Relaxed crystal structures

FePt3Sb8 (P2/m), relaxed in r2SCAN:
{"group": "P2/m", "cell": {"a": 5.371, "b": 3.974, "c": 13.03, "beta": 89.63}, "sites": [["Fe", "1a", 0, 0, 0], ["Pt", "1c", 0, 0, 0.5], ["Pt", "2n", 0.5027, 0.5, 0.2487], ["Sb", "2m", 0.2064, 0, 0.3134], ["Sb", "2m", 0.2043, 0, 0.8246], ["Sb", "2n", 0.2806, 0.5, 0.0643], ["Sb", "2n", 0.2902, 0.5, 0.5671]]}

FeRh3Sb8 (P2/m), relaxed in r2SCAN:
{"group": "P2/m", "cell": {"a": 5.671, "b": 3.564, "c": 13.175, "beta": 89.93}, "sites": [["Fe", "1a", 0, 0, 0], ["Rh", "1c", 0, 0, 0.5], ["Rh", "2n", 0.4999, 0.5, 0.2493], ["Sb", "2m", 0.1962, 0, 0.3186], ["Sb", "2m", 0.194, 0, 0.8198], ["Sb", "2n", 0.3, 0.5, 0.0687], ["Sb", "2n", 0.3044, 0.5, 0.5692]]}

NiIr3Sb8 (P2/m), relaxed in r2SCAN:
{"group": "P2/m", "cell": {"a": 5.412, "b": 3.806, "c": 13.036, "beta": 89.94}, "sites": [["Ni", "1a", 0, 0, 0], ["Ir", "1c", 0, 0, 0.5], ["Ir", "2n", 0.4985, 0.5, 0.7535], ["Sb", "2m", 0.2025, 0, 0.1776], ["Sb", "2m", 0.2057, 0, 0.6826], ["Sb", "2n", 0.2859, 0.5, 0.9345], ["Sb", "2n", 0.2963, 0.5, 0.4304]]}

Ni3PtSb8 (P2/m), relaxed in r2SCAN:
{"group": "P2/m", "cell": {"a": 5.248, "b": 3.927, "c": 12.723, "beta": 90.14}, "sites": [["Ni", "1a", 0, 0, 0], ["Ni", "2n", 0.5002, 0.5, 0.2465], ["Pt", "1c", 0, 0, 0.5], ["Sb", "2m", 0.222, 0, 0.8225], ["Sb", "2m", 0.2229, 0, 0.3111], ["Sb", "2n", 0.2795, 0.5, 0.0681], ["Sb", "2n", 0.2957, 0.5, 0.5739]]}
